Relaxed surfaces of CoFe3Si4 (R3)

Miller indices refer to the conventional cell with roughly a = 6.3 Å, c = 7.7 Å. A slab's termination, or an adsorbate's site, needn't be the most stable one. Unless it was free, the lattice is the bulk crystal's, which may come from another functional.

A (10-11) slab (2 Co, 6 Fe and 8 Si atoms, net moment 5.1 μB), relaxed in RPBE with the first 8 atoms held:
16
Lattice="4.4856 0 0 -0.0029 4.4856 0 0 0 21.8605" pbc="T T F"
Si 3.828 0.508 5.902
Fe 2.933 2.734 5.947
Si 0.706 2.917 6.621
Fe 1.616 0.613 6.805
Fe 3.861 1.622 8.058
Si 2.952 3.788 8.148
Si 1.532 1.532 8.985
Co 0.624 3.859 9.055
Fe 2.849 2.861 10.294
Si 3.798 0.697 10.413
Fe 1.639 0.633 11.239
Si 0.686 2.938 11.215
Fe 3.782 1.624 12.531
Si 2.92 3.806 12.778
Co 0.663 3.882 13.338
Si 1.504 1.648 13.365

A (10-11) slab (2 Co, 6 Fe and 8 Si atoms, net moment 5.4 μB), relaxed in RPBE with the first 8 atoms held:
16
Lattice="4.4856 0 0 -0.0029 4.4856 0 0 0 21.8605" pbc="T T F"
Si 1.508 1.659 5.961
Co 0.67 3.881 5.991
Si 2.934 3.796 6.585
Fe 3.798 1.62 6.832
Fe 1.621 0.626 8.056
Si 0.694 2.954 8.147
Si 3.787 0.698 8.982
Fe 2.86 2.863 9.055
Co 0.64 3.857 10.302
Si 1.539 1.539 10.386
Si 2.956 3.825 11.171
Fe 3.868 1.627 11.295
Fe 1.625 0.62 12.554
Si 0.717 2.926 12.727
Si 3.839 0.514 13.444
Fe 2.943 2.745 13.389

A (10-11) slab with H added as an adsorbate (4 Co, 12 Fe, 1 H and 16 Si atoms, net moment 10.5 μB), relaxed in RPBE with the first 16 atoms held:
33
Lattice="4.4827 4.4856 0 -4.4885 4.4856 0 0 0 21.8605" pbc="T T F"
Si 1.508 1.659 5.961
Co -3.816 3.881 5.991
Co 0.67 3.881 5.991
Si 1.505 6.144 5.961
Si -1.551 3.796 6.585
Si 2.934 3.796 6.585
Fe -0.688 1.62 6.832
Fe -0.691 6.105 6.832
Si 0.694 2.954 8.147
Fe -2.867 5.111 8.056
Fe 1.619 5.111 8.056
Si 0.691 7.44 8.147
Si -0.699 0.698 8.982
Si -0.702 5.184 8.982
Fe -1.626 2.863 9.055
Fe 2.86 2.863 9.055
Co -3.858 3.858 10.296
Co 0.645 3.852 10.306
Si -2.949 6.025 10.386
Si 1.541 6.015 10.386
Si -1.525 3.82 11.16
Si 2.955 3.791 11.214
Fe -0.624 1.622 11.288
Fe -0.607 6.097 11.284
Fe -2.871 5.09 12.522
Fe 1.608 5.115 12.569
Si 0.717 2.918 12.724
Si 0.687 7.429 12.709
Fe -1.549 2.794 13.4
Si 3.846 5.045 13.441
Si -0.683 5.086 13.446
Fe -1.572 7.303 13.492
H -0.835 6.307 14.643

A (10-11) slab with H added as an adsorbate (4 Co, 12 Fe, 1 H and 16 Si atoms, net moment 12.2 μB), relaxed in RPBE with the first 16 atoms held:
33
Lattice="4.4827 4.4856 0 -4.4885 4.4856 0 0 0 21.8605" pbc="T T F"
Fe -1.553 2.734 5.947
Si -0.66 4.993 5.902
Si 3.826 4.993 5.902
Fe -1.556 7.22 5.947
Si 0.706 2.917 6.621
Si 0.704 7.402 6.621
Fe -2.873 5.098 6.805
Fe 1.613 5.098 6.805
Fe -0.625 1.622 8.058
Si -1.534 3.788 8.148
Si 2.952 3.788 8.148
Fe -0.627 6.108 8.058
Si -2.956 6.018 8.985
Si 1.529 6.018 8.985
Co -3.862 3.859 9.055
Co 0.624 3.859 9.055
Fe -1.629 2.854 10.289
Fe 2.854 2.86 10.297
Si -0.692 5.185 10.415
Si 3.792 5.173 10.41
Si 0.694 2.939 11.207
Fe 1.626 5.122 11.243
Si 0.689 7.432 11.219
Fe -2.85 5.103 11.273
Fe -0.69 1.626 12.515
Fe -0.687 6.134 12.545
Si -1.547 3.784 12.738
Si 2.934 3.82 12.75
Si 1.504 1.62 13.412
Co 0.679 3.868 13.362
Si 1.517 6.105 13.401
Co -3.809 3.861 13.475
H -3.136 4.865 14.596

A (10-11) slab with H added as an adsorbate (4 Co, 12 Fe, 1 H and 16 Si atoms, net moment 9.5 μB), relaxed in RPBE with the first 16 atoms held:
33
Lattice="4.4827 4.4856 0 -4.4885 4.4856 0 0 0 21.8605" pbc="T T F"
Fe -1.553 2.734 5.947
Si -0.66 4.993 5.902
Si 3.826 4.993 5.902
Fe -1.556 7.22 5.947
Si 0.706 2.917 6.621
Si 0.704 7.402 6.621
Fe -2.873 5.098 6.805
Fe 1.613 5.098 6.805
Fe -0.625 1.622 8.058
Si -1.534 3.788 8.148
Si 2.952 3.788 8.148
Fe -0.627 6.108 8.058
Si -2.956 6.018 8.985
Si 1.529 6.018 8.985
Co -3.862 3.859 9.055
Co 0.624 3.859 9.055
Fe -1.624 2.858 10.307
Fe 2.852 2.86 10.291
Si -0.7 5.18 10.407
Si 3.785 5.18 10.41
Si 0.69 2.942 11.209
Fe -2.87 5.133 11.235
Si 0.689 7.422 11.199
Fe 1.64 5.129 11.252
Fe -0.703 6.101 12.52
Fe -0.698 1.618 12.592
Si 2.917 3.764 12.736
Si -1.567 3.843 12.771
Co -3.813 3.872 13.305
Co 0.67 3.878 13.315
Si 1.524 1.646 13.355
Si 1.498 6.138 13.358
H -1.297 1.549 14.054

A (10-11) slab with OH added as an adsorbate (4 Co, 12 Fe, 1 H, 1 O and 16 Si atoms, net moment 10.9 μB), relaxed in RPBE with the first 16 atoms held:
34
Lattice="4.4827 4.4856 0 -4.4885 4.4856 0 0 0 21.8605" pbc="T T F"
Si 1.508 1.659 5.961
Co -3.816 3.881 5.991
Co 0.67 3.881 5.991
Si 1.505 6.144 5.961
Si -1.551 3.796 6.585
Si 2.934 3.796 6.585
Fe -0.688 1.62 6.832
Fe -0.691 6.105 6.832
Si 0.694 2.954 8.147
Fe -2.867 5.111 8.056
Fe 1.619 5.111 8.056
Si 0.691 7.44 8.147
Si -0.699 0.698 8.982
Si -0.702 5.184 8.982
Fe -1.626 2.863 9.055
Fe 2.86 2.863 9.055
Co -3.849 3.855 10.299
Co 0.636 3.862 10.308
Si 1.538 1.547 10.382
Si 1.535 6.019 10.383
Si -1.532 3.815 11.155
Si 2.951 3.814 11.187
Fe -0.624 1.625 11.271
Fe -0.607 6.108 11.367
Fe -2.844 5.126 12.526
Fe 1.615 5.101 12.562
Si 0.714 7.488 12.661
Si 0.694 2.914 12.768
Fe -1.58 2.75 13.341
Si 3.868 5.076 13.431
Si -0.67 4.932 13.507
Fe -1.569 7.311 13.496
O -0.738 5.927 14.983
H 0.147 6.213 15.281

A (10-11) slab with OH added as an adsorbate (4 Co, 12 Fe, 1 H, 1 O and 16 Si atoms, net moment 12.5 μB), relaxed in RPBE with the first 16 atoms held:
34
Lattice="4.4827 4.4856 0 -4.4885 4.4856 0 0 0 21.8605" pbc="T T F"
Fe -1.553 2.734 5.947
Si -0.66 4.993 5.902
Si 3.826 4.993 5.902
Fe -1.556 7.22 5.947
Si 0.706 2.917 6.621
Si 0.704 7.402 6.621
Fe -2.873 5.098 6.805
Fe 1.613 5.098 6.805
Fe -0.625 1.622 8.058
Si -1.534 3.788 8.148
Si 2.952 3.788 8.148
Fe -0.627 6.108 8.058
Si -2.956 6.018 8.985
Si 1.529 6.018 8.985
Co -3.862 3.859 9.055
Co 0.624 3.859 9.055
Fe -1.627 2.861 10.288
Fe 2.852 2.853 10.3
Si -0.696 5.182 10.402
Si 3.784 5.17 10.394
Si 0.692 2.948 11.192
Fe 1.63 5.124 11.239
Si 0.689 7.424 11.217
Fe -2.855 5.112 11.333
Fe -0.662 1.598 12.5
Fe -0.681 6.124 12.539
Si -1.541 3.735 12.682
Si 2.913 3.812 12.776
Co 0.648 3.89 13.322
Si 1.539 6.077 13.388
Si 1.502 1.728 13.478
Co 0.654 8.282 13.451
O -3.034 5.262 14.954
H -2.149 4.983 15.253
